Relaxed structures: Cr on Ga2AsP(110)

The contact is strained to fit the semiconductor's face, in one or more orientations, and the learned potential PET-MAD chose the terminations. DFT then relaxed each cell, with the semiconductor's middle held.

A periodic cell with two interfaces (As21Cr73Ga46P26), relaxed in r2SCAN:
166
Lattice="0 5.5612 0 -11.7912 0 0 3.905 0.1439 42.2181" pbc="T T T"
Ga -9.826 2.732 0
Ga -5.896 2.732 0
Ga -1.965 2.732 0
As -7.861 4.171 0
As -3.93 4.171 0
As 0 4.171 0
Ga -7.861 0.049 1.965
Ga -3.93 0.049 1.965
Ga 0 0.049 1.965
P -9.826 1.39 1.965
P -5.896 1.39 1.965
P -1.965 1.39 1.965
Ga -9.826 2.732 3.931
Ga -5.896 2.732 3.931
Ga -1.965 2.732 3.931
As -7.861 4.171 3.931
As -3.93 4.171 3.931
As 0 4.171 3.931
Ga -7.861 0.053 5.894
Ga -3.933 0.056 5.898
Ga -0.006 0.053 5.894
P -9.829 1.394 5.905
P -5.9 1.401 5.904
P -1.967 1.401 5.904
Ga -5.893 2.749 7.877
Ga -1.977 2.749 7.877
Ga -9.831 2.755 7.863
As -7.871 4.185 7.863
As -3.935 4.187 7.867
As 0 4.185 7.863
Ga -7.876 0.114 9.788
Ga 0.001 0.114 9.788
P -5.893 1.364 9.824
P -1.981 1.366 9.825
P -9.833 1.469 9.871
Ga -3.937 5.573 9.872
As -3.939 4.013 11.745
Ga -6.025 2.639 11.81
Ga -1.852 2.641 11.811
As -7.813 4.299 11.767
As -0.064 4.303 11.77
Ga -9.835 2.816 11.886
Ga -6.939 4.929 14.01
Ga -3.945 4.9 14.004
Ga -0.951 4.929 14.012
P -9.841 2.13 14.233
P -6.766 2.08 14.201
P -1.123 2.081 14.202
Ga -9.843 4.928 14.222
P -3.946 2.03 14.327
Cr -8.354 0.814 15.535
Cr 0.462 0.815 15.537
Cr -5.442 0.696 15.595
Cr -2.449 0.697 15.595
Cr -8.346 3.458 15.584
Cr -5.435 3.467 15.597
Cr -2.456 3.467 15.596
Cr 0.454 3.458 15.586
Cr -9.841 2.133 16.918
Cr -6.897 2.116 16.913
Cr -3.946 2.093 16.89
Cr -0.995 2.117 16.913
Cr -9.841 4.906 16.924
Cr -6.909 4.887 16.912
Cr -3.945 4.866 16.927
Cr -0.982 4.888 16.913
Cr -8.368 0.726 18.342
Cr 0.476 0.726 18.343
Cr -5.422 0.72 18.351
Cr -2.47 0.72 18.352
Cr -8.368 3.51 18.358
Cr -5.42 3.499 18.357
Cr -2.472 3.499 18.357
Cr 0.476 3.511 18.358
Cr -9.841 2.119 19.728
Cr -6.891 2.115 19.723
Cr -3.946 2.109 19.721
Cr -1.001 2.115 19.723
Cr -9.842 4.9 19.732
Cr -6.896 4.896 19.732
Cr -3.946 4.889 19.731
Cr -0.996 4.896 19.732
Cr -8.37 0.726 21.154
Cr -5.422 0.721 21.151
Cr -2.47 0.721 21.151
Cr 0.477 0.726 21.154
Cr -8.37 3.509 21.16
Cr -5.422 3.506 21.153
Cr -2.47 3.506 21.153
Cr 0.477 3.509 21.16
Cr 1.949 4.899 22.546
Cr -6.887 2.116 22.561
Cr -3.946 2.112 22.57
Cr -1.005 2.116 22.561
Cr 1.949 2.118 22.573
Cr -6.898 4.896 22.558
Cr -3.946 4.894 22.559
Cr -0.994 4.896 22.558
Cr -5.424 0.726 23.943
Cr -2.468 0.726 23.943
Cr -5.424 3.508 23.945
Cr -2.468 3.508 23.945
Cr -8.372 0.724 23.967
Cr 0.48 0.724 23.967
Cr -8.371 3.514 23.969
Cr 0.479 3.514 23.969
Cr -6.886 2.117 25.364
Cr -3.946 2.105 25.396
Cr -1.006 2.116 25.364
Cr 1.949 2.119 25.396
Cr -6.928 4.895 25.37
Cr -3.946 4.885 25.361
Cr -0.964 4.895 25.37
Cr 1.949 4.903 25.358
Cr -5.46 0.736 26.686
Cr -2.433 0.736 26.685
Cr -5.445 3.487 26.683
Cr -2.448 3.487 26.683
Cr -8.435 0.772 26.782
Cr 0.542 0.772 26.781
Cr -8.419 3.472 26.787
Cr 0.526 3.472 26.786
P -6.816 2.125 28.042
P -3.946 2.063 27.955
P -1.077 2.125 28.042
P 1.949 2.098 28.166
Cr 1.951 4.845 28.186
Ga -3.946 4.948 28.246
Ga -6.931 4.953 28.21
Ga -0.961 4.953 28.21
Ga -6.075 2.78 30.373
Ga -1.825 2.778 30.373
Ga 1.946 2.851 30.426
As -7.946 4.454 30.412
As 0.045 4.452 30.414
As -3.95 4.122 30.51
Ga -3.952 0.178 32.326
Ga -7.895 0.244 32.427
Ga -0.007 0.243 32.427
P -5.928 1.518 32.38
P -1.975 1.517 32.381
P 1.944 1.587 32.427
Ga -5.906 2.889 34.338
Ga -1.999 2.889 34.337
As -3.953 4.34 34.335
Ga 1.943 2.905 34.396
As -7.882 4.321 34.355
As -0.023 4.321 34.356
Ga -7.875 0.197 36.323
Ga -3.954 0.193 36.318
Ga -0.033 0.197 36.323
P -5.915 1.545 36.312
P -1.993 1.545 36.312
P 1.942 1.531 36.329
Ga -5.921 2.876 38.287
Ga -1.991 2.876 38.287
Ga 1.94 2.876 38.287
As -7.886 4.315 38.287
As -3.956 4.315 38.287
As -0.025 4.315 38.287
Ga -7.886 0.193 40.253
Ga -3.956 0.193 40.253
Ga -0.025 0.193 40.253
P -5.921 1.534 40.253
P -1.991 1.534 40.253
P 1.94 1.534 40.253

A periodic cell with two interfaces (As14Cr55Ga31P16), relaxed in r2SCAN:
116
Lattice="3.9304 5.5612 0 -3.9304 5.5612 0 -1.9868 -1.3694 43.8034" pbc="T T T"
As 0 4.171 0
Ga -1.965 8.293 0
Ga 1.965 8.293 0
As 0 9.732 0
Ga -3.93 5.61 1.965
Ga 0 5.61 1.965
P -1.965 6.951 1.965
P 1.965 6.951 1.965
Ga -1.965 2.732 3.931
As 0 4.171 3.931
Ga -1.965 8.293 3.931
As 0 9.732 3.931
Ga -3.933 5.604 5.891
Ga -0.003 5.604 5.891
P -1.968 6.95 5.893
P 1.962 6.95 5.893
Ga -1.97 2.727 7.857
As -0.005 4.167 7.852
Ga -1.97 8.287 7.857
As -0.006 9.728 7.852
Ga -3.937 5.612 9.799
Ga -0.006 5.612 9.799
P -1.972 6.945 9.819
P 1.958 6.946 9.82
As -0.008 4.16 11.748
As -0.009 9.721 11.748
Ga -1.974 2.7 11.804
Ga -1.974 8.259 11.804
Ga -3.942 5.313 13.845
Ga -0.005 5.313 13.845
P -1.976 1.676 13.976
P -1.976 7.241 13.979
Cr -0.012 1.549 15.664
Cr -0.014 7.11 15.664
Cr -1.978 5.638 15.751
Cr 1.953 5.64 15.756
Cr -1.979 2.913 15.865
Cr -1.979 8.471 15.87
Cr -3.943 4.249 15.991
Cr -0.014 4.249 15.991
Cr -1.978 1.481 17.791
Cr -0.015 2.861 17.841
Cr -3.943 5.666 17.802
Cr -0.014 5.666 17.802
Cr -1.978 7.044 17.79
Cr -0.012 8.422 17.841
Cr -1.979 4.279 17.904
Cr 1.952 4.279 17.903
Cr -0.012 1.488 19.857
Cr -1.979 2.877 19.867
Cr -3.946 4.266 19.895
Cr -0.012 4.266 19.895
Cr -1.979 5.657 19.86
Cr 1.952 5.661 19.859
Cr -0.015 7.049 19.857
Cr -1.979 8.438 19.86
Cr -1.979 1.483 21.906
Cr -0.019 2.873 21.897
Cr -1.979 4.267 21.908
Cr 1.952 4.267 21.911
Cr -3.943 5.658 21.907
Cr -0.014 5.658 21.907
Cr -1.979 7.045 21.91
Cr -0.008 8.435 21.897
Cr -0.013 1.483 23.936
Cr -1.979 2.874 23.946
Cr -3.942 4.259 23.941
Cr -0.016 4.259 23.941
Cr 1.951 5.649 23.945
Cr -0.015 7.044 23.936
Cr -1.979 8.427 23.908
Cr -1.979 5.653 23.96
Cr -1.979 1.47 25.928
Cr 0.031 2.881 25.964
Cr -1.979 4.257 25.97
Cr 1.952 4.304 25.972
Cr -3.952 5.648 26.001
Cr -0.006 5.648 26.001
Cr -1.979 6.992 25.954
Cr -0.059 8.442 25.964
Cr -1.979 2.82 27.845
Cr -0.102 1.458 27.905
Cr 0.075 7.02 27.906
Cr -3.854 4.234 28.008
Cr -0.103 4.235 28.006
Ga -1.979 8.368 28.037
Cr 1.951 5.627 28.136
Cr -1.979 5.729 28.121
P -3.951 5.839 29.842
P -0.005 5.838 29.842
Ga -1.976 3.96 29.97
Ga 1.955 4.148 30.104
Ga -0.031 1.324 31.99
Ga 0.003 6.885 31.989
As -1.979 8.331 32.047
As -1.979 2.792 32.061
Ga -1.98 4.242 34.006
Ga 1.95 4.237 33.997
P -3.946 5.575 33.977
P -0.015 5.575 33.977
Ga -0.018 1.354 35.943
Ga -0.016 6.916 35.943
As -1.982 8.356 35.947
As -1.982 2.797 35.952
Ga -1.984 4.235 37.913
Ga 1.946 4.233 37.91
P -3.95 5.581 37.909
P -0.019 5.581 37.909
Ga -0.022 1.362 39.873
As -1.987 2.802 39.873
Ga -0.022 6.923 39.873
As -1.987 8.363 39.873
Ga -1.987 4.241 41.838
Ga 1.944 4.241 41.838
P -3.952 5.582 41.838
P -0.022 5.582 41.838

A periodic cell with two interfaces (As21Cr84Ga45P24), relaxed in r2SCAN:
174
Lattice="3.9304 5.5612 0 -7.8608 5.5612 0 -0.0103 -0.0241 43.8364" pbc="T T T"
Ga -1.965 2.732 0
As -3.93 4.171 0
As 0 4.171 0
Ga -5.896 8.293 0
Ga -1.965 8.293 0
As -3.93 9.732 0
Ga 0 0.049 1.965
P -1.965 1.39 1.965
Ga -3.93 5.61 1.965
Ga 0 5.61 1.965
P -5.896 6.951 1.965
P -1.965 6.951 1.965
Ga -1.965 2.732 3.931
As -3.93 4.171 3.931
As 0 4.171 3.931
Ga -5.896 8.293 3.931
Ga -1.965 8.293 3.931
As -3.93 9.732 3.931
Ga 0.007 0.044 5.889
P -1.96 1.385 5.896
Ga -3.93 5.607 5.892
Ga 0.002 5.602 5.9
P -1.961 6.948 5.905
P -5.893 6.953 5.896
As -3.923 4.157 7.846
As -3.915 9.72 7.843
Ga -1.962 2.726 7.857
As 0.003 4.169 7.873
Ga -5.888 8.294 7.862
Ga -1.956 8.272 7.885
Ga 0.01 0.063 9.77
Ga -3.911 5.593 9.796
P -5.865 6.924 9.805
P 1.974 6.936 9.815
Ga 0.016 5.591 9.85
P -1.958 6.937 9.874
As -3.94 4.12 11.732
As -3.966 9.793 11.736
Ga -1.98 2.664 11.811
As 0.035 4.083 11.777
Ga -5.852 8.206 11.803
Ga -2.047 8.308 11.842
Ga -3.393 5.092 13.833
Ga -3.91 10.992 13.828
Ga 0.66 4.949 13.923
P -2.165 1.676 14.014
P -5.785 7.091 13.957
P -2.465 7.448 14.042
Cr 1.751 3.005 15.737
Cr -2.802 3.392 15.742
Cr -4.167 7.143 15.672
Cr 2.423 5.253 15.8
Cr -2.082 5.711 15.779
Cr -3.466 9.396 15.816
Cr -0.811 2.05 15.857
Cr -4.801 4.763 15.889
Cr -6.746 6.201 15.891
Cr 0.447 6.683 15.892
Cr -1.454 8.073 15.918
Cr -0.255 4.296 16.019
Cr -0.191 0.156 17.842
Cr -2.149 1.566 17.849
Cr -3.469 5.274 17.775
Cr -5.433 6.672 17.847
Cr -4.758 8.96 17.801
Cr 0.495 2.472 17.904
Cr -4.092 2.957 17.893
Cr -1.497 3.864 17.868
Cr -6.084 4.331 17.86
Cr 1.132 4.802 17.865
Cr -0.853 6.198 17.891
Cr -2.801 7.573 17.851
Cr -0.831 2.012 19.886
Cr 1.783 2.946 19.885
Cr -2.811 3.416 19.88
Cr -0.181 4.338 19.908
Cr -4.772 4.807 19.887
Cr 2.441 5.255 19.874
Cr -2.148 5.724 19.886
Cr -6.73 6.177 19.887
Cr 0.474 6.652 19.896
Cr -4.114 7.108 19.865
Cr -1.498 8.046 19.892
Cr -3.459 9.429 19.881
Cr -0.182 0.161 21.919
Cr -2.148 1.553 21.919
Cr 0.478 2.47 21.919
Cr -4.109 2.949 21.919
Cr -1.49 3.869 21.919
Cr -6.074 4.335 21.919
Cr 1.138 4.798 21.919
Cr -3.455 5.27 21.919
Cr -0.839 6.193 21.919
Cr -5.417 6.655 21.919
Cr -2.802 7.578 21.919
Cr -4.759 8.963 21.919
Cr -0.181 4.337 23.93
Cr 0.475 6.65 23.942
Cr -1.497 8.045 23.946
Cr -0.83 2.01 23.952
Cr 1.784 2.945 23.953
Cr -2.811 3.415 23.959
Cr -4.772 4.805 23.951
Cr 2.442 5.253 23.964
Cr -2.147 5.722 23.953
Cr -6.729 6.176 23.951
Cr -4.113 7.106 23.973
Cr -3.458 9.427 23.957
Cr 0.496 2.468 25.934
Cr -4.091 2.954 25.945
Cr -0.851 6.195 25.947
Cr -0.19 0.153 25.996
Cr -2.148 1.563 25.989
Cr -1.496 3.861 25.97
Cr -6.083 4.328 25.979
Cr 1.134 4.799 25.973
Cr -5.432 6.669 25.991
Cr -2.799 7.57 25.988
Cr -4.757 8.957 26.037
Cr -3.468 5.27 26.063
Cr -0.254 4.291 27.818
Cr -6.746 6.196 27.946
Cr 0.448 6.679 27.946
Cr -1.453 8.069 27.92
Cr -0.809 2.045 27.981
Cr -4.8 4.76 27.95
Cr 2.423 5.247 28.037
Cr -3.465 9.392 28.021
Cr 1.753 2.999 28.102
Cr -2.801 3.387 28.095
Cr -2.08 5.705 28.059
Cr -4.164 7.139 28.164
P -2.162 1.666 29.824
P -2.463 7.439 29.795
Ga 0.656 4.944 29.914
P -5.78 7.077 29.88
Ga -3.39 5.086 30.006
Ga -3.91 10.983 30.008
Ga -1.978 2.65 32.027
Ga -5.85 8.192 32.033
Ga -2.046 8.295 31.996
As -3.938 4.106 32.105
As 0.037 4.069 32.059
As -3.965 9.78 32.099
Ga -3.912 5.576 34.042
Ga 0.014 5.574 33.987
P -5.866 6.907 34.031
P -1.959 6.92 33.962
P 1.973 6.918 34.021
Ga 0.009 0.046 34.067
Ga -1.966 2.706 35.98
As -3.927 4.137 35.991
As -0.001 4.149 35.963
Ga -5.892 8.274 35.975
Ga -1.959 8.252 35.952
As -3.919 9.7 35.992
Ga 0.001 0.021 37.948
Ga -3.937 5.585 37.945
Ga -0.005 5.579 37.937
P -5.899 6.931 37.94
P -1.968 6.925 37.932
P 1.964 6.923 37.941
Ga -1.975 2.708 39.906
As -3.941 4.147 39.906
As -0.01 4.147 39.906
Ga -5.906 8.269 39.906
Ga -1.975 8.269 39.906
As -3.941 9.708 39.906
Ga -0.01 0.025 41.871
Ga -3.941 5.586 41.871
Ga -0.01 5.586 41.871
P -5.906 6.927 41.871
P -1.975 6.927 41.871
P 1.955 6.927 41.871
